Relaxed point defects in MgBeTe2 (Pna21)

Each is one defect in a periodic cell, named by the atoms that it adds and removes. Nearby atoms may have rearranged, and its site needn't be the most stable one. Unless it was free, the lattice is the bulk crystal's, which may come from another functional.

Li in place of one Be atom (Be23LiMg24Te48, charge -1), relaxed in r2SCAN+rVV10:
96
Lattice="-7.3072 -8.6075 -6.9907 -7.3072 8.6075 -6.9907 14.6143 0 -6.9907" pbc="T T T"
Te 0.417 0.874 -18.372
Be 3.089 -3.214 -17.49
Mg 2.985 1.049 -17.483
Mg -4.293 1.053 -17.5
Be -0.553 -1.09 -17.409
Te 3.121 -3.351 -15.028
Te -7.699 -0.919 -15.03
Te -0.478 -0.917 -14.955
Te 3.184 5.207 -15.027
Te 6.435 -5.419 -14.75
Te 2.903 1.244 -14.696
Te -4.402 1.254 -14.716
Te 6.54 3.039 -14.713
Te -0.767 3.05 -14.694
Be 4.147 -5.323 -14.013
Mg 0.591 -3.255 -13.964
Mg -3.042 -1.06 -13.972
Mg 4.3 -1.062 -14.006
Mg -10.276 -1.044 -14.001
Be -6.751 1.089 -13.988
Be 0.542 1.086 -13.98
Be -3.109 3.215 -13.973
Be 4.186 3.221 -13.988
Mg 0.629 5.35 -13.999
Te 0.435 -7.702 -11.528
Te -3.22 -5.212 -11.541
Te 4.081 -5.206 -11.536
Te -6.882 0.91 -11.529
Te 0.437 0.914 -11.515
Te 7.744 0.904 -11.526
Te -10.516 3.385 -11.534
Te -3.222 3.387 -11.513
Te 4.09 3.392 -11.522
Te -6.55 -3.056 -11.228
Te 0.75 -3.058 -11.195
Te 8.05 -3.066 -11.222
Te -10.203 -1.255 -11.215
Te 4.409 -1.253 -11.226
Te -2.904 -1.25 -11.199
Te 0.755 5.549 -11.222
Te 8.045 5.559 -11.219
Te 4.409 7.353 -11.214
Mg -7.974 -5.352 -10.482
Mg -0.658 -5.367 -10.493
Mg 6.658 -5.385 -10.491
Be -4.203 -3.226 -10.488
Be 3.113 -3.224 -10.494
Be 10.408 -3.231 -10.503
Be -7.854 -1.095 -10.492
Be -0.546 -1.084 -10.488
Be 6.766 -1.098 -10.497
Mg 3.009 1.049 -10.506
Mg -4.319 1.05 -10.499
Mg 10.318 1.054 -10.494
Mg -7.961 3.256 -10.495
Mg -0.65 3.251 -10.496
Mg 6.668 3.253 -10.507
Be -4.203 5.389 -10.489
Be 3.11 5.393 -10.497
Be -0.544 7.515 -10.492
Te -4.091 -3.405 -8.035
Te 3.251 -3.392 -8.04
Te -7.741 -0.901 -8.034
Te -0.445 -0.897 -8.032
Te 6.871 -0.908 -8.035
Te -4.098 5.223 -8.03
Te 3.215 5.203 -8.038
Te -4.219 -7.34 -7.758
Te -0.682 -5.522 -7.721
Te 2.885 1.249 -7.727
Te -4.422 1.259 -7.73
Te 10.204 1.26 -7.722
Te 6.54 3.039 -7.73
Te -0.765 3.057 -7.722
Li -6.741 -7.502 -7.01
Be -3.034 -5.384 -7.014
Mg -6.684 -3.255 -7.017
Mg 0.687 -3.224 -7.026
Mg -3.03 -1.056 -7.031
Mg 11.632 -1.061 -7.023
Mg 4.305 -1.045 -7.006
Be -6.777 1.087 -6.999
Be 0.533 1.093 -6.977
Be 7.856 1.084 -7
Be -3.126 3.228 -7.001
Be 4.193 3.213 -7.002
Mg 0.652 5.349 -7.001
Mg -6.692 5.357 -7.016
Te 0.426 0.897 -4.524
Te -3.233 3.393 -4.543
Te 0.765 -3.076 -4.265
Te -2.933 -1.255 -4.266
Te 4.415 -1.264 -4.241
Be -0.578 -1.142 -3.537
Mg 3.016 1.047 -3.494
Te -0.491 -1.023 -1.138
